Relaxed point defects in YAlO3 (Pnma)

Each is one defect in a periodic cell, named by the atoms that it adds and removes. Nearby atoms may have rearranged, and its site needn't be the most stable one. Unless it was free, the lattice is the bulk crystal's, which may come from another functional.

Si in place of one Al atom (Al15O48SiY16, charge -1), loosely relaxed in r2SCAN:
80
Lattice="0 0 10.36 -5.3256 -7.3779 5.18 5.3256 -7.3779 5.18" pbc="T T T"
Al 0.009 -3.682 2.586
O 0.181 -1.793 3.055
O 1.561 -4.005 3.663
O -1.095 -3.972 4.098
Al -2.64 -7.366 5.177
Y 0.294 -5.495 5.158
Y -0.324 -1.79 5.288
O -2.764 -5.503 5.578
O 2.558 -5.533 5.622
O 1.015 -7.678 6.219
O 1.092 -3.348 6.247
O -4.214 -7.721 6.301
O 3.579 -7.88 6.578
O -1.593 -7.69 6.707
O -1.547 -3.363 6.704
O -0.167 -5.526 7.349
Y -2.855 -9.296 7.711
Y 2.331 -9.236 7.734
Si -5.113 -7.432 7.797
Al -0.007 -7.349 7.766
Y 3.317 -5.858 7.825
Y -2.401 -5.476 7.789
Al 0.04 -3.7 7.784
O 0.057 -9.219 8.164
O 0.131 -1.853 8.226
O 1.561 -11.36 8.825
O -3.7 -7.062 8.815
O 1.576 -7.095 8.844
O 1.567 -4.037 8.843
O -1.123 -11.352 9.264
O -1.09 -7.051 9.304
O -1.109 -3.997 9.297
O 4.203 -7.064 9.787
O -2.564 -9.199 9.918
O 2.787 -9.205 9.936
Y 0.301 -12.869 10.183
Y 0.291 -5.51 10.264
Al 2.652 -3.721 10.314
Al -2.665 -11.06 10.404
Al 2.668 -11.023 10.361
Y -0.294 -9.177 10.4
Al -2.648 -7.374 10.385
Y -0.356 -1.836 10.429
Al 2.604 -7.372 10.473
O -2.777 -5.533 10.793
O 2.462 -5.511 10.88
O 1.161 -10.56 11.406
O 1.056 -7.682 11.45
O 1.091 -3.312 11.441
O -4.225 -7.695 11.46
O -1.547 -10.614 11.838
O -1.579 -7.678 11.904
O -1.573 -3.351 11.884
O 3.674 -7.717 12.083
O 0.049 -12.609 12.226
O -0.133 -5.511 12.505
Al -0.009 -10.978 12.897
Y -2.946 -9.239 12.907
Y 2.35 -9.25 12.89
Al -0.014 -7.352 12.961
Al 5.306 -7.398 12.989
Y -2.371 -5.524 13.015
Y 2.94 -5.546 13.049
O 0.086 -9.189 13.413
O 1.555 -11.39 14.016
O -3.754 -7.067 14.041
O 1.53 -7.021 14.028
O -1.084 -11.445 14.433
O 4.236 -7.067 14.525
O -1.102 -7.016 14.477
O 2.696 -9.253 15.05
O -2.522 -9.224 15.114
Y 0.293 -12.896 15.517
Al 2.648 -11.067 15.53
Al 2.593 -7.396 15.512
Y -0.28 -9.226 15.602
O 1.091 -10.754 16.614
O -1.545 -10.779 17.016
O -0.111 -12.92 17.747
Al -0.015 -11.064 18.114

Si in place of one Al atom (Al15O48SiY16, charge -3), loosely relaxed in r2SCAN:
80
Lattice="0 0 10.36 -5.3256 -7.3779 5.18 5.3256 -7.3779 5.18" pbc="T T T"
O 0.102 -1.969 2.92
O 1.569 -4.034 3.65
O -1.075 -4.006 4.075
Y -0.251 -1.761 5.042
Al 2.594 -7.35 5.198
Y 0.24 -5.514 5.175
Al -2.597 -3.683 5.186
Al 2.659 -3.705 5.229
O -2.607 -5.515 5.457
O 2.412 -5.519 5.62
O 1.001 -7.715 6.222
O -4.255 -7.567 6.224
O 1.075 -3.301 6.252
O 3.553 -7.763 6.69
O -1.592 -7.69 6.709
O -1.534 -3.395 6.72
O -0.065 -5.545 7.378
Y -3.045 -9.185 7.719
Y 2.372 -9.243 7.746
Al -0.008 -7.396 7.77
Y -2.327 -5.485 7.836
Al 0.037 -3.665 7.793
Y 3.141 -5.847 7.948
O 0.088 -9.249 8.159
O 0.122 -1.852 8.328
O 1.602 -11.356 8.772
O 1.601 -4.064 8.819
O -3.593 -7.222 8.886
O 1.529 -7.164 8.894
O -1.102 -11.377 9.263
O -1.037 -7.089 9.334
O -1.097 -4 9.314
O 4.116 -7.166 9.656
O -2.547 -9.248 9.901
Y 0.438 -12.856 10.03
O 2.772 -9.27 9.971
Y 0.301 -5.515 10.245
Al 2.645 -3.715 10.337
Y -0.292 -9.226 10.377
Al -2.614 -7.406 10.382
Al 2.604 -7.438 10.505
Y -0.375 -1.746 10.619
O -2.773 -5.554 10.778
O 2.476 -5.547 10.86
O 1.137 -10.713 11.393
O -4.252 -7.733 11.45
O 1.077 -3.377 11.376
O 1.067 -7.753 11.468
O -0.559 -12.642 11.832
O -1.572 -10.508 11.834
O -1.577 -7.684 11.901
O -1.606 -3.41 11.876
O 3.666 -7.729 12.073
O -0.111 -5.552 12.483
Si 0.575 -13.731 12.712
Al -0.057 -11.058 12.84
Y 2.365 -9.3 12.931
Y -2.985 -9.214 12.907
Al 0.025 -3.735 12.928
Al 0.007 -7.4 12.957
Al 5.279 -7.437 12.973
Y -2.335 -5.535 12.982
Y 2.949 -5.55 13.061
O 0.107 -9.235 13.394
O 1.571 -11.32 14.02
O -3.709 -7.082 13.97
O 1.543 -7.057 14.022
O -1.102 -11.44 14.415
O -1.068 -7.087 14.453
O 4.234 -7.036 14.539
O -2.547 -9.216 15.126
O 2.737 -9.223 15.111
Y 0.3 -13.025 15.363
Al 2.642 -11.073 15.536
Al -2.615 -7.358 15.522
Y -0.288 -9.26 15.588
O 1.077 -10.763 16.591
O -1.584 -10.751 17.026
O -0.128 -12.935 17.74
Al -0.039 -11.068 18.063

Si in place of one Al atom (Al15O48SiY16, charge -2, atomic moments summing to 0.7 μB), loosely relaxed in r2SCAN:
80
Lattice="0 0 10.36 -5.3256 -7.3779 5.18 5.3256 -7.3779 5.18" pbc="T T T"
O 0.104 -1.97 2.93
O 1.563 -4.043 3.657
O -1.1 -4.031 4.086
Y -0.268 -1.765 5.053
Al 2.6 -7.359 5.191
Al -2.62 -7.344 5.174
Y 0.262 -5.507 5.163
Al -2.625 -3.685 5.197
Al 2.657 -3.695 5.226
O -2.715 -5.509 5.55
O 2.462 -5.514 5.641
O 1.022 -7.702 6.229
O 1.071 -3.31 6.245
O -4.243 -7.542 6.261
O -1.585 -7.694 6.711
O 3.589 -7.735 6.682
O -1.539 -3.386 6.718
O -0.078 -5.541 7.366
Y -3.015 -9.233 7.729
Y 2.396 -9.233 7.741
Al -0.002 -7.392 7.771
Al 0.027 -3.662 7.784
Al -0.047 -0.071 7.777
Y 3.092 -5.77 7.898
Y -2.304 -5.5 7.869
O 0.102 -9.241 8.161
O 0.12 -1.854 8.319
O 1.589 -11.356 8.777
O -3.549 -7.276 8.841
O 1.599 -4.061 8.81
O 1.549 -7.131 8.873
O -1.119 -11.366 9.249
O -1.031 -7.089 9.336
O -1.108 -4.008 9.302
O 4.12 -7.144 9.624
O -2.53 -9.255 9.923
Y 0.371 -12.868 9.961
O 2.768 -9.259 9.959
Y 0.302 -5.513 10.251
Al 2.647 -3.709 10.331
Y -0.28 -9.223 10.392
Al -2.617 -7.417 10.386
Al 2.605 -7.424 10.482
Y -0.365 -1.758 10.613
O -2.79 -5.561 10.751
O 2.488 -5.537 10.848
O 1.142 -10.672 11.41
O -4.252 -7.728 11.439
O 1.081 -3.378 11.379
O 1.066 -7.728 11.464
O -1.572 -10.568 11.848
O -0.363 -12.666 11.903
O -1.581 -7.685 11.907
O -1.607 -3.416 11.867
O 3.676 -7.723 12.046
O -0.117 -5.547 12.481
Si 0.53 -13.907 12.796
Al -0.042 -11.032 12.851
Y 2.364 -9.28 12.914
Y -2.977 -9.221 12.903
Al 0.011 -3.737 12.931
Al -0.003 -7.386 12.963
Y 2.935 -5.553 13.037
Y -2.353 -5.534 12.969
O 0.099 -9.217 13.411
O 1.559 -11.351 13.983
O -3.724 -7.084 13.988
O 1.536 -7.041 14.031
O -1.102 -11.454 14.398
O 4.216 -7.06 14.519
O -1.087 -7.049 14.468
O -2.551 -9.213 15.126
O 2.736 -9.231 15.109
Y 0.268 -12.997 15.403
Al 2.634 -11.074 15.523
Y -0.291 -9.233 15.601
O 1.071 -10.772 16.574
O -1.568 -10.759 17.013
O -0.118 -12.935 17.758
Al -0.03 -11.053 18.06

Si in place of one Al atom (Al15O48SiY16, atomic moments summing to 0.8 μB), loosely relaxed in r2SCAN:
80
Lattice="0 0 10.36 -5.3256 -7.3779 5.18 5.3256 -7.3779 5.18" pbc="T T T"
O 0.157 -1.774 3.031
O 1.559 -3.996 3.657
O -1.095 -3.974 4.1
Y 0.283 -5.504 5.135
Al -2.641 -7.362 5.178
Al 2.654 -3.684 5.201
Y -0.307 -1.801 5.271
O -2.769 -5.518 5.6
O 2.548 -5.532 5.621
O 1.059 -7.692 6.239
O 1.097 -3.35 6.247
O -4.245 -7.698 6.304
O 3.678 -7.8 6.615
O -1.586 -7.697 6.705
O -1.555 -3.362 6.706
O -0.14 -5.529 7.34
Y -2.875 -9.279 7.717
Y 2.361 -9.217 7.726
Al -0.002 -11.056 7.77
Si -5.168 -7.397 7.76
Al -0.01 -7.361 7.767
Y 3.093 -5.657 7.837
Y -2.381 -5.487 7.814
Al 0.026 -3.694 7.773
O 0.082 -9.212 8.192
O 0.135 -1.849 8.213
O 1.562 -11.369 8.841
O 1.574 -7.062 8.842
O -3.775 -7.046 8.803
O 1.585 -4.047 8.826
O -1.118 -11.361 9.278
O -1.115 -7.045 9.291
O -1.095 -4 9.295
O 4.229 -7.046 9.59
O -2.56 -9.203 9.933
O 2.773 -9.206 9.95
Y 0.288 -12.869 10.247
Y 0.285 -5.523 10.286
Al 2.653 -3.701 10.342
Al 2.669 -11.042 10.362
Y -0.288 -9.203 10.419
Al -2.659 -7.372 10.383
Al 2.635 -7.367 10.432
Y -0.331 -1.84 10.412
O -2.779 -5.531 10.785
O 2.499 -5.516 10.847
O 1.12 -10.677 11.42
O -4.223 -7.687 11.45
O 1.071 -7.69 11.44
O 1.094 -3.327 11.434
O -1.55 -10.728 11.868
O -1.573 -7.691 11.895
O -1.565 -3.346 11.881
O 3.715 -7.707 11.997
O 0.023 -12.818 12.418
O -0.132 -5.516 12.512
Al 0.011 -11.034 12.938
Y -2.934 -9.241 12.902
Y 2.358 -9.235 12.885
Al 0.002 -3.68 12.941
Al -0.011 -7.359 12.957
Al 5.32 -7.384 12.98
Y -2.385 -5.521 13.013
Y 2.943 -5.539 13.034
O 0.091 -9.206 13.391
O 1.562 -11.381 14.024
O -3.763 -7.053 14.05
O 1.54 -7.032 14.023
O -1.095 -11.414 14.454
O 4.231 -7.051 14.5
O -1.101 -7.028 14.475
O -2.546 -9.216 15.122
O 2.732 -9.236 15.065
Y 0.279 -12.881 15.53
Al 2.656 -11.059 15.536
Al 2.624 -7.388 15.517
Y -0.276 -9.221 15.594
O 1.1 -10.739 16.619
O -1.547 -10.76 17.035
O -0.107 -12.908 17.738

Si in place of one Al atom (Al39O120SiY40, charge +1), relaxed in r2SCAN:
200
Lattice="5.3256 7.3779 -10.36 5.3256 -7.3779 -10.36 -10.6512 7.3779 -5.18" pbc="T T T"
Y 2.408 5.52 -23.371
Si 0 7.378 -23.31
O 0.11 5.623 -22.885
O -1.044 7.689 -21.867
O 4.217 3.37 -21.793
O 2.769 5.543 -21.155
Y 5.601 1.846 -20.788
Al 2.66 3.694 -20.717
Y -0.275 5.52 -20.636
O 7.882 1.834 -20.285
O -2.744 9.207 -20.312
O 1.099 7.061 -19.663
O 1.104 4.011 -19.645
O -1.561 4.015 -19.2
O 3.768 4.016 -19.203
O -1.548 7.052 -19.231
O 9.161 -0.322 -19.143
O -0.117 1.845 -18.564
O 5.222 1.843 -18.564
O -0.118 9.224 -18.551
Y -2.94 5.535 -18.184
Y 2.39 5.532 -18.18
Al 5.329 -0.001 -18.13
Y -2.386 1.843 -18.076
Y 2.945 1.844 -18.071
Y 8.243 1.858 -18.069
Al 0.001 3.685 -18.125
Al 5.325 3.689 -18.128
Al 0.001 7.379 -18.13
Y -2.391 9.226 -18.07
O 0.111 5.534 -17.704
O 1.564 0.327 -17.062
O 6.898 0.32 -17.061
O -3.765 3.362 -17.06
O 1.564 3.366 -17.059
O 6.886 3.366 -17.056
O -3.766 7.7 -17.062
O 1.562 7.697 -17.066
O -3.768 10.747 -17.054
O -1.103 0.324 -16.609
O 4.229 0.325 -16.609
O -1.103 3.362 -16.607
O 4.225 3.362 -16.61
O -1.111 7.699 -16.619
O -1.111 10.757 -16.61
O 2.774 -1.844 -15.974
O 8.112 -1.838 -15.981
O -2.558 5.529 -15.964
O 2.782 5.533 -15.967
Y 0.287 1.846 -15.604
Y 5.603 1.844 -15.599
Y -5.051 1.858 -15.624
Y -5.053 9.214 -15.602
Y 0.273 9.222 -15.607
Al 7.988 -3.684 -15.542
Y 5.038 -1.846 -15.476
Al -2.648 0.015 -15.538
Al 2.663 0 -15.54
Al 7.974 -0.015 -15.543
Al -2.662 3.684 -15.538
Al 2.666 3.688 -15.537
Y -0.281 5.532 -15.478
Y 5.052 5.533 -15.473
Al -2.665 7.378 -15.539
Al 2.663 7.378 -15.54
Al -2.668 11.067 -15.536
O -2.786 1.838 -15.099
O 2.552 1.844 -15.106
O -2.784 9.224 -15.106
O 6.429 -3.362 -14.474
O 1.097 -0.325 -14.471
O 6.428 -0.324 -14.471
O -4.238 3.984 -14.468
O 1.101 4.014 -14.471
O 6.436 3.998 -14.47
O -4.227 7.052 -14.472
O 1.101 7.054 -14.473
O -4.227 11.405 -14.456
O -4.282 -0.311 -14.393
O 3.762 -3.366 -14.021
O -1.573 -0.32 -14.019
O 3.762 -0.327 -14.019
O -1.566 4.007 -14.014
O 3.767 4.012 -14.018
O -1.562 7.056 -14.021
O 3.764 7.058 -14.015
O -1.56 11.39 -14.024
O -5.436 1.755 -13.375
O -0.109 1.845 -13.38
O 5.214 1.842 -13.379
O -5.441 9.224 -13.382
O -0.116 9.223 -13.383
Al 5.324 -3.685 -12.955
Y 2.38 -1.844 -13.009
Al -0.004 0.001 -12.95
Al 5.323 -0.004 -12.951
Al 5.326 3.685 -12.953
Y -2.94 5.538 -13.015
Y 2.383 5.534 -13.013
Al -5.326 7.378 -12.95
Al 0 7.378 -12.953
Al -5.33 11.066 -12.96
Y 2.939 1.843 -12.887
Y -2.371 1.86 -12.887
Al -5.322 3.69 -12.94
Al 0.004 3.692 -12.949
Y -2.387 9.225 -12.888
O 0.104 -1.843 -12.516
O 5.442 -1.845 -12.517
O -5.21 5.532 -12.519
O 0.113 5.535 -12.516
O 5.443 5.532 -12.529
O 1.557 -4.017 -11.877
O -3.836 0.322 -11.937
O 1.552 0.323 -11.874
O -3.772 3.355 -11.885
O 1.566 3.373 -11.878
O -3.764 7.704 -11.883
O 1.562 7.701 -11.881
O -3.774 10.777 -11.887
O 4.221 -4.012 -11.435
O -1.133 0.332 -11.441
O 4.22 0.321 -11.43
O -6.425 3.35 -11.444
O -1.102 3.364 -11.428
O 4.227 3.371 -11.425
O -6.424 7.704 -11.428
O -1.102 7.702 -11.431
O 4.227 7.694 -11.417
O -6.414 10.772 -11.432
O 2.78 -1.849 -10.783
O -2.552 5.533 -10.796
O 2.795 5.543 -10.772
Al 2.665 -3.694 -10.363
Al -2.668 -0.006 -10.351
Al 2.662 -0.002 -10.358
Y 0.282 1.844 -10.423
Y -5.059 1.859 -10.397
Al -7.983 3.688 -10.364
Al -2.665 3.689 -10.364
Al 2.665 3.688 -10.357
Al -7.986 7.378 -10.361
Al -2.662 7.38 -10.363
Al 2.668 7.384 -10.369
Y -5.048 9.226 -10.422
Y -0.276 -1.846 -10.292
Y 5.048 -1.849 -10.299
Y -5.598 5.541 -10.298
Y -0.282 5.534 -10.298
Y 5.059 5.519 -10.323
O -2.795 1.834 -9.948
O 2.552 1.845 -9.925
O -8.094 9.227 -9.937
O -2.78 9.227 -9.938
O 1.109 -3.37 -9.288
O 1.101 -0.324 -9.289
O -4.227 4.007 -9.295
O 1.102 4.014 -9.292
O 1.133 7.045 -9.279
O -4.221 7.057 -9.29
O 3.774 -3.399 -8.833
O -1.562 -0.324 -8.839
O 3.764 -0.327 -8.837
O -6.883 4.009 -8.847
O -1.566 4.005 -8.842
O 3.772 4.023 -8.835
O -6.886 7.055 -8.838
O -1.552 7.055 -8.846
O -0.114 1.843 -8.204
Y 2.387 -1.847 -7.833
Al 0 -0.001 -7.767
Al -5.326 3.693 -7.768
Al -0.005 3.686 -7.771
Y -8.26 5.529 -7.83
Y -2.939 5.535 -7.833
Y 2.371 5.518 -7.833
Al -5.323 7.381 -7.77
Y -2.383 1.844 -7.707
Y 2.94 1.839 -7.706
O 0.116 -1.846 -7.337
O -5.214 5.536 -7.341
O 0.109 5.532 -7.34
O 1.562 0.322 -6.699
O -3.767 3.366 -6.703
O 1.566 3.371 -6.706
O -9.104 7.704 -6.669
O -1.101 0.324 -6.247
O -1.101 3.364 -6.249
O 2.784 -1.846 -5.614
O -7.907 5.549 -5.588
Y 0.28 1.845 -5.242
Al -2.666 3.69 -5.183
Y -5.603 5.533 -5.121
O -2.782 1.845 -4.753
O 1.111 -0.322 -4.102
O -4.225 4.016 -4.11
O -0.111 1.843 -3.017
Al -0.001 -0.001 -2.59
Al -5.326 3.689 -2.592
Y -2.39 1.846 -2.54
